Relaxed point defects in GaAlAsP (R3m)

Each is one defect in a periodic cell, named by the atoms that it adds and removes. Nearby atoms may have rearranged, and its site needn't be the most stable one. Unless it was free, the lattice is the bulk crystal's, which may come from another functional.

One Al vacancy (Al11As12Ga12P12, charge -3), loosely relaxed in r2SCAN:
47
Lattice="-7.875 2.2733 -6.4316 -1.9688 -7.9566 -6.4316 -9.8438 1.1367 6.4316" pbc="T T T"
Al -9.849 -3.423 -9.764
As -11.825 -4.544 -8.898
As -7.866 -4.547 -8.904
Ga -15.714 -4.551 -6.546
Ga -11.728 -4.61 -6.415
Ga -7.957 -4.599 -6.421
Ga -3.938 -4.561 -6.439
Ga -9.852 -1.158 -6.424
Ga -13.768 -1.133 -6.409
Ga -5.919 -1.132 -6.436
P -13.767 -5.684 -5.665
P -5.918 -5.68 -5.661
P -15.742 -2.274 -5.676
P -7.876 -2.292 -5.662
P -9.847 1.129 -5.677
P -11.804 -2.298 -5.647
P -9.835 -5.683 -5.513
Al -13.699 -5.752 -3.274
Al -5.999 -5.74 -3.261
Al -15.727 -2.264 -3.316
Al -7.966 -2.333 -3.261
Al -3.946 -2.283 -3.296
Al -9.848 1.129 -3.302
Al -5.916 1.131 -3.333
Al -11.69 -2.342 -3.246
Al -13.775 1.271 -3.247
As -8.109 -6.651 -2.533
As -9.811 -3.704 -2.533
As -13.764 -3.425 -2.469
As -5.909 -3.417 -2.451
As -1.958 -3.419 -2.465
As -15.749 0.015 -2.467
As -11.826 -0.012 -2.471
As -7.874 -0.021 -2.467
As -3.936 0.007 -2.464
Ga -9.828 -3.386 -0.114
Ga -11.787 0.009 -0.009
Ga -3.954 -0.002 0.009
Ga -7.883 0.096 0.016
P -11.802 -4.55 0.741
P -15.746 2.284 0.74
P -13.778 -1.136 0.76
P -9.832 -1.134 0.766
P -5.919 -1.121 0.784
Al -9.856 -1.039 3.158
As -9.651 1.243 3.894
Ga -9.859 1.126 6.308

One Al vacancy (Al11As12Ga12P12, charge -1, atomic moments summing to 1.1 μB), relaxed in r2SCAN:
47
Lattice="-7.875 2.2733 -6.4316 -1.9688 -7.9566 -6.4316 -9.8438 1.1367 6.4316" pbc="T T T"
Al -9.848 -3.39 -9.734
As -7.88 -4.554 -8.893
As -11.843 -4.514 -8.89
Ga -15.753 -4.545 -6.554
Ga -7.883 -4.554 -6.411
Ga -3.935 -4.557 -6.427
Ga -11.799 -4.54 -6.411
Ga -13.783 -1.141 -6.432
Ga -9.843 -1.136 -6.416
Ga -5.908 -1.139 -6.428
P -13.784 -5.663 -5.679
P -9.837 -5.685 -5.688
P -5.909 -5.684 -5.654
P -15.761 -2.285 -5.697
P -7.875 -2.279 -5.654
P -9.823 1.146 -5.658
P -11.812 -2.264 -5.649
Al -13.715 -5.655 -3.305
Al -6.042 -5.741 -3.267
Al -7.989 -2.373 -3.267
Al -15.745 -2.275 -3.321
Al -11.715 -2.299 -3.256
Al -3.944 -2.282 -3.305
Al -9.819 1.146 -3.272
Al -5.888 1.117 -3.304
Al -13.75 1.225 -3.258
As -8.162 -6.715 -2.564
As -9.893 -3.722 -2.561
As -13.766 -3.381 -2.456
As -5.93 -3.429 -2.465
As -1.942 -3.375 -2.45
As -7.858 -0.053 -2.46
As -15.713 -0.008 -2.458
As -11.804 0 -2.46
As -3.893 -0.001 -2.45
Ga -9.84 -3.421 -0.12
Ga -11.791 -6.814 -0.022
Ga -11.778 0.017 -0.006
Ga -7.861 0.001 0.02
Ga -3.934 -0.002 0.016
P -11.795 -4.542 0.757
P -9.827 -1.155 0.752
P -13.766 -1.134 0.754
P -5.895 -1.146 0.781
P -15.732 2.278 0.755
Al -9.781 -1.096 3.125
As -9.721 1.206 3.949

One Al vacancy (Al11As12Ga12P12, charge +1), loosely relaxed in r2SCAN:
47
Lattice="-7.875 2.2733 -6.4316 -1.9688 -7.9566 -6.4316 -9.8438 1.1367 6.4316" pbc="T T T"
Al -9.874 -3.405 -9.729
As -11.828 -4.589 -8.885
As -7.872 -4.483 -8.875
Ga -3.995 -4.581 -6.409
Ga -11.822 -4.515 -6.442
Ga -7.847 -4.536 -6.408
Ga -9.828 -1.133 -6.437
Ga -15.741 -4.54 -6.109
P -13.767 -5.714 -5.716
P -11.826 -2.255 -5.699
P -7.853 -2.254 -5.681
P -15.77 -2.233 -5.69
P -9.817 1.138 -5.689
P -5.946 -5.758 -5.64
P -9.851 -5.66 -5.635
Al -6.199 -6.165 -3.256
Al -13.809 -5.677 -3.338
Al -4.013 -2.424 -3.323
Al -11.923 -2.256 -3.347
Al -7.825 -2.3 -3.307
Al -15.738 -2.139 -3.278
Al -9.769 1.091 -3.3
Al -5.836 1.174 -3.278
Al -13.529 1.556 -3.268
As -9.636 -5.701 -3.248
As -5.997 -3.695 -2.492
As -13.85 -3.425 -2.451
As -1.946 -3.394 -2.463
As -9.915 -3.338 -2.503
As -3.915 -0.112 -2.504
As -11.773 -0.006 -2.478
As -15.578 0.212 -2.494
As -7.792 -0.014 -2.441
Ga -3.929 -0.024 -0.057
Ga -11.809 -6.785 -0.006
Ga -9.889 -3.405 -0.021
Ga -5.911 -3.398 -0.044
Ga -11.818 -0.054 -0.033
Ga -15.729 -0.002 -0.044
Ga -7.828 -0.011 0.022
P -13.796 -1.169 0.745
P -9.827 -1.134 0.738
P -15.757 2.278 0.746
P -11.838 -4.534 0.761
P -5.867 -1.121 0.774
Al -9.787 -1.135 3.104
As -9.808 1.186 3.93

One Al vacancy (Al11As12Ga12P12, charge -2, atomic moments summing to 0.5 μB), relaxed in r2SCAN:
47
Lattice="-7.875 2.2733 -6.4316 -1.9688 -7.9566 -6.4316 -9.8438 1.1367 6.4316" pbc="T T T"
Al -9.849 -3.405 -9.754
As -7.873 -4.552 -8.907
As -11.855 -4.514 -8.918
Ga -15.703 -4.552 -6.549
Ga -11.722 -4.596 -6.446
Ga -7.982 -4.611 -6.421
Ga -3.95 -4.566 -6.428
Ga -9.844 -1.152 -6.416
Ga -13.768 -1.132 -6.411
Ga -5.925 -1.145 -6.428
P -13.751 -5.666 -5.678
P -5.945 -5.676 -5.662
P -15.747 -2.276 -5.688
P -11.803 -2.296 -5.658
P -7.885 -2.314 -5.661
P -9.836 1.137 -5.673
P -9.867 -5.702 -5.534
Al -13.706 -5.664 -3.31
Al -6.047 -5.742 -3.27
Al -7.991 -2.376 -3.269
Al -15.739 -2.272 -3.327
Al -11.688 -2.319 -3.259
Al -3.946 -2.284 -3.307
Al -9.821 1.143 -3.288
Al -5.9 1.12 -3.322
Al -13.753 1.26 -3.257
As -8.159 -6.69 -2.518
As -9.87 -3.729 -2.518
As -13.758 -3.383 -2.46
As -5.927 -3.428 -2.456
As -1.943 -3.386 -2.459
As -7.862 -0.064 -2.485
As -15.711 0 -2.46
As -11.811 -0.005 -2.476
As -3.9 0.002 -2.459
Ga -9.822 -3.372 -0.119
Ga -11.785 -6.807 -0.006
Ga -11.777 0.019 -0.012
Ga -3.947 0.004 0.016
Ga -7.871 0.095 -0.012
P -11.789 -4.522 0.749
P -13.772 -1.136 0.749
P -15.716 2.276 0.749
P -9.814 -1.125 0.753
P -5.917 -1.121 0.775
Al -9.785 -1.088 3.121
As -9.734 1.196 3.976

One Al vacancy (Al11As12Ga12P12, atomic moments summing to 0.5 μB), relaxed in r2SCAN:
47
Lattice="-7.875 2.2733 -6.4316 -1.9688 -7.9566 -6.4316 -9.8438 1.1367 6.4316" pbc="T T T"
Al -9.851 -3.361 -9.718
As -7.901 -4.564 -8.898
As -11.87 -4.498 -8.896
Ga -15.761 -4.551 -6.533
Ga -7.891 -4.557 -6.423
Ga -3.943 -4.555 -6.42
Ga -19.64 -4.517 -6.416
Ga -11.807 -4.526 -6.421
Ga -13.787 -1.14 -6.425
Ga -9.843 -1.124 -6.412
Ga -5.913 -1.141 -6.422
P -13.783 -5.665 -5.683
P -9.853 -5.691 -5.714
P -5.925 -5.687 -5.666
P -15.768 -2.287 -5.701
P -11.817 -2.257 -5.654
P -7.889 -2.289 -5.667
P -9.811 1.157 -5.67
Al -6.06 -5.723 -3.29
Al -13.667 -5.626 -3.316
Al -7.981 -2.4 -3.293
Al -15.765 -2.283 -3.327
Al -11.745 -2.281 -3.264
Al -3.935 -2.274 -3.315
Al -5.868 1.103 -3.292
Al -13.749 1.196 -3.263
Al -9.795 1.16 -3.278
As -8.204 -6.752 -2.548
As -9.951 -3.739 -2.546
As -5.941 -3.436 -2.459
As -7.859 -0.086 -2.467
As -11.787 0.01 -2.463
As -13.784 -3.371 -2.449
As -1.929 -3.334 -2.442
As -15.716 -0.021 -2.45
As -3.855 -0.006 -2.443
Ga -9.853 -3.423 -0.097
Ga -11.78 0.019 -0.004
Ga -7.856 -0.007 0.008
Ga -3.928 -0.003 0.02
P -13.772 -1.135 0.747
P -9.828 -1.149 0.747
P -11.808 -4.53 0.777
P -5.894 -1.15 0.777
P -15.734 2.267 0.772
Al -9.734 -1.061 3.116
As -9.628 1.268 3.972
